Relaxed structures: I4/mmm SrO2(001) on Fm-3m PbF2(111)

6 cells of SrO2(001) on 5 of PbF2(111), with [010] along [1-21]; the film is strained by +2.2% and −1.7% in the plane and +0.1% along its normal. The learned potential PET-MAD placed the film on the substrate, for up to three pairs of terminations. DFT then relaxed up to 6 Å on each side of the interface, with the rest of the substrate held and the rest of the film rigid, and the same atoms of each slab alone.

The interface (60 F, 72 O, 30 Pb and 36 Sr atoms), relaxed in r2SCAN+rVV10:
198
Lattice="0 7.2183 0 -10.4187 -3.6092 0 0 0 51.84" pbc="T T F"
F -8.336 0.006 6.671
F -4.169 0.006 6.671
F -0.001 0.006 6.671
F -6.252 3.616 6.671
F -2.085 3.616 6.671
Pb -8.342 -2.401 7.334
Pb -6.258 1.208 7.334
Pb -2.09 1.208 7.334
Pb -4.174 4.817 7.334
Pb -0.007 4.817 7.334
F -6.252 -1.197 8.261
F -8.336 2.412 8.261
F -4.168 2.412 8.261
F -0.001 2.412 8.261
F -2.085 6.021 8.261
F -8.334 -2.403 9.796
F -10.417 1.206 9.796
F -6.25 1.206 9.796
F -2.082 1.206 9.796
F -4.166 4.815 9.796
Pb -6.255 -1.2 10.722
Pb -8.338 2.409 10.722
Pb -4.171 2.409 10.722
Pb -0.003 2.409 10.722
Pb -2.087 6.019 10.722
F -8.335 0 11.591
F -4.168 0 11.591
F 0 0 11.591
F -6.251 3.609 11.591
F -2.084 3.609 11.591
F -6.251 -1.203 13.293
F -8.335 2.406 13.293
F -4.168 2.406 13.293
F 0 2.406 13.293
F -2.084 6.015 13.293
Pb -8.335 0 14.144
Pb -4.168 0 14.144
Pb 0 0 14.144
Pb -6.251 3.609 14.144
Pb -2.084 3.609 14.144
F -8.335 -2.406 14.994
F -6.251 1.203 14.994
F -2.084 1.203 14.994
F -4.168 4.812 14.994
F 0 4.812 14.994
F -8.335 0 16.696
F -4.168 0 16.696
F 0 0 16.696
F -6.251 3.609 16.696
F -2.084 3.609 16.696
Pb -8.335 -2.406 17.546
Pb -6.251 1.203 17.546
Pb -2.084 1.203 17.546
Pb -4.168 4.812 17.546
Pb 0 4.812 17.546
F -6.251 -1.203 18.397
F -8.335 2.406 18.397
F -4.168 2.406 18.397
F 0 2.406 18.397
F -2.084 6.015 18.397
F -8.335 -2.406 20.098
F -6.251 1.203 20.098
F -2.084 1.203 20.098
F -4.168 4.812 20.098
F 0 4.812 20.098
Pb -4.164 2.414 20.949
Pb -6.26 -1.199 20.953
Pb -8.326 2.412 20.954
Pb -0.002 2.414 20.951
Pb -2.084 6.019 20.955
F -8.338 0.014 21.805
F -6.248 3.62 21.806
F -2.084 3.614 21.812
F -4.152 -0.017 21.888
F -0.015 7.2 21.891
F -10.384 -1.208 23.438
F -6.237 -1.099 23.427
F -4.195 2.405 23.433
F -8.343 2.514 23.428
F -2.077 6.062 23.469
Pb -8.357 -0.042 24.335
Pb -4.155 -0.037 24.324
Pb -6.225 3.566 24.332
Pb -2.08 3.558 24.331
Pb -0.018 7.18 24.325
F -2.086 1.217 24.813
F -4.043 4.891 25.128
F -0.108 4.888 25.13
F -8.023 -2.282 25.161
F -6.548 1.32 25.158
O -2.063 3.118 26.935
O -9.045 -0.416 26.953
O -5.522 -0.419 26.972
O -2.063 -0.396 26.968
O -9.024 3.185 26.974
O -5.503 3.192 26.951
Sr -7.314 -2.216 27.689
Sr -7.231 1.394 27.69
Sr -3.814 4.998 27.678
Sr -0.314 4.998 27.68
Sr -3.785 1.385 27.829
Sr -0.337 1.385 27.832
O -2.063 3.233 28.434
O -8.968 -0.395 28.452
O -5.503 -0.437 28.47
O -2.061 -0.436 28.468
O -9.038 3.175 28.472
O -5.574 3.212 28.45
O -7.289 -2.223 30.286
O -7.257 1.385 30.286
O -3.789 1.4 30.293
O -0.339 1.4 30.293
O -3.799 4.982 30.287
O -0.329 4.982 30.286
Sr -9.002 -0.412 31.031
Sr -5.539 -0.429 31.021
Sr -2.062 -0.436 31.029
Sr -9.005 3.18 31.021
Sr -5.542 3.198 31.03
Sr -2.063 3.201 31.048
O -7.27 -2.226 31.776
O -7.27 1.383 31.776
O -3.797 1.383 31.776
O -0.324 1.383 31.776
O -3.797 4.992 31.776
O -0.324 4.992 31.776
O -9.007 -0.422 33.601
O -5.534 -0.422 33.601
O -2.061 -0.422 33.601
O -9.007 3.187 33.601
O -5.534 3.187 33.601
O -2.061 3.187 33.601
Sr -7.27 -2.226 34.351
Sr -7.27 1.383 34.351
Sr -3.797 1.383 34.351
Sr -0.324 1.383 34.351
Sr -3.797 4.992 34.351
Sr -0.324 4.992 34.351
O -9.007 -0.422 35.1
O -5.534 -0.422 35.1
O -2.061 -0.422 35.1
O -9.007 3.188 35.1
O -5.534 3.188 35.1
O -2.061 3.188 35.1
O -7.27 -2.226 36.926
O -7.27 1.383 36.926
O -3.797 1.383 36.926
O -0.324 1.383 36.926
O -3.797 4.992 36.926
O -0.324 4.992 36.926
Sr -9.006 -0.422 37.675
Sr -5.533 -0.422 37.675
Sr -2.061 -0.422 37.675
Sr -9.006 3.187 37.675
Sr -5.533 3.187 37.675
Sr -2.061 3.187 37.675
O -7.27 -2.226 38.424
O -7.27 1.383 38.424
O -3.797 1.383 38.424
O -0.324 1.383 38.424
O -3.797 4.992 38.424
O -0.324 4.992 38.424
O -9.007 -0.422 40.25
O -5.534 -0.422 40.25
O -2.061 -0.422 40.25
O -9.007 3.187 40.25
O -5.534 3.187 40.25
O -2.061 3.187 40.25
Sr -7.277 -2.227 40.989
Sr -7.277 1.383 40.989
Sr -3.804 1.383 40.989
Sr -0.331 1.383 40.989
Sr -3.804 4.992 40.989
Sr -0.331 4.992 40.989
O -9.018 -0.418 41.74
O -5.545 -0.418 41.74
O -2.072 -0.418 41.74
O -9.018 3.191 41.74
O -5.545 3.191 41.74
O -2.072 3.191 41.74
O -7.273 -2.232 43.577
O -7.273 1.377 43.577
O -3.8 1.377 43.577
O -0.327 1.377 43.577
O -3.8 4.986 43.577
O -0.327 4.986 43.577
Sr -9.011 -0.429 44.286
Sr -5.538 -0.429 44.286
Sr -2.065 -0.429 44.286
Sr -9.011 3.18 44.286
Sr -5.538 3.18 44.286
Sr -2.065 3.18 44.286
O -7.275 -2.234 45.084
O -7.275 1.375 45.084
O -3.802 1.375 45.084
O -0.329 1.375 45.084
O -3.802 4.985 45.084
O -0.329 4.984 45.084

The strained slab of I4/mmm SrO2(001) alone (72 O and 36 Sr atoms), relaxed in r2SCAN+rVV10:
108
Lattice="0 7.2183 0 -10.4187 -3.6092 0 0 0 32" pbc="T T F"
O -9.002 -0.426 6.947
O -5.529 -0.426 6.947
O -2.056 -0.428 6.948
O -9.002 3.183 6.947
O -5.529 3.183 6.947
O -2.056 3.182 6.947
Sr -7.265 -2.232 7.747
Sr -7.265 1.377 7.747
Sr -3.792 1.377 7.747
Sr -0.319 1.378 7.747
Sr -3.792 4.987 7.747
Sr -0.319 4.987 7.747
O -9.002 -0.427 8.449
O -5.529 -0.427 8.449
O -2.055 -0.426 8.449
O -9.001 3.182 8.449
O -5.528 3.182 8.449
O -2.056 3.184 8.449
O -7.269 -2.226 10.278
O -7.269 1.383 10.278
O -3.796 1.384 10.278
O -0.323 1.383 10.278
O -3.796 4.993 10.278
O -0.323 4.992 10.278
Sr -9.002 -0.423 11.015
Sr -5.529 -0.423 11.016
Sr -2.056 -0.423 11.015
Sr -9.002 3.186 11.015
Sr -5.529 3.186 11.015
Sr -2.056 3.186 11.016
O -7.262 -2.228 11.763
O -7.262 1.381 11.763
O -3.789 1.381 11.763
O -0.316 1.381 11.763
O -3.789 4.99 11.763
O -0.316 4.99 11.763
O -8.999 -0.424 13.589
O -5.526 -0.424 13.589
O -2.053 -0.424 13.589
O -8.999 3.186 13.589
O -5.526 3.186 13.589
O -2.053 3.186 13.589
Sr -7.262 -2.228 14.338
Sr -7.262 1.381 14.338
Sr -3.789 1.381 14.338
Sr -0.316 1.381 14.338
Sr -3.789 4.99 14.338
Sr -0.316 4.99 14.338
O -8.999 -0.424 15.088
O -5.526 -0.424 15.088
O -2.053 -0.424 15.088
O -8.999 3.186 15.088
O -5.526 3.186 15.088
O -2.053 3.186 15.088
O -7.262 -2.228 16.913
O -7.262 1.381 16.913
O -3.789 1.381 16.913
O -0.316 1.381 16.913
O -3.789 4.99 16.913
O -0.316 4.99 16.913
Sr -8.998 -0.424 17.663
Sr -5.526 -0.424 17.663
Sr -2.053 -0.424 17.663
Sr -8.998 3.186 17.663
Sr -5.526 3.186 17.663
Sr -2.053 3.186 17.663
O -7.262 -2.228 18.412
O -7.262 1.381 18.412
O -3.789 1.381 18.412
O -0.316 1.381 18.412
O -3.789 4.99 18.412
O -0.316 4.99 18.412
O -8.999 -0.424 20.238
O -5.526 -0.424 20.238
O -2.053 -0.424 20.238
O -8.999 3.186 20.238
O -5.526 3.186 20.238
O -2.053 3.186 20.238
Sr -7.269 -2.228 20.976
Sr -7.269 1.381 20.976
Sr -3.796 1.381 20.976
Sr -0.323 1.381 20.976
Sr -3.796 4.99 20.976
Sr -0.323 4.99 20.976
O -9.01 -0.42 21.728
O -5.537 -0.42 21.728
O -2.064 -0.42 21.728
O -9.01 3.189 21.728
O -5.537 3.189 21.728
O -2.064 3.189 21.728
O -7.265 -2.234 23.564
O -7.265 1.375 23.564
O -3.792 1.375 23.564
O -0.319 1.375 23.564
O -3.792 4.984 23.564
O -0.319 4.984 23.564
Sr -9.003 -0.431 24.274
Sr -5.53 -0.431 24.274
Sr -2.057 -0.431 24.274
Sr -9.003 3.178 24.274
Sr -5.53 3.178 24.274
Sr -2.057 3.178 24.274
O -7.267 -2.236 25.072
O -7.267 1.373 25.072
O -3.794 1.373 25.072
O -0.321 1.373 25.072
O -3.794 4.983 25.072
O -0.321 4.983 25.072
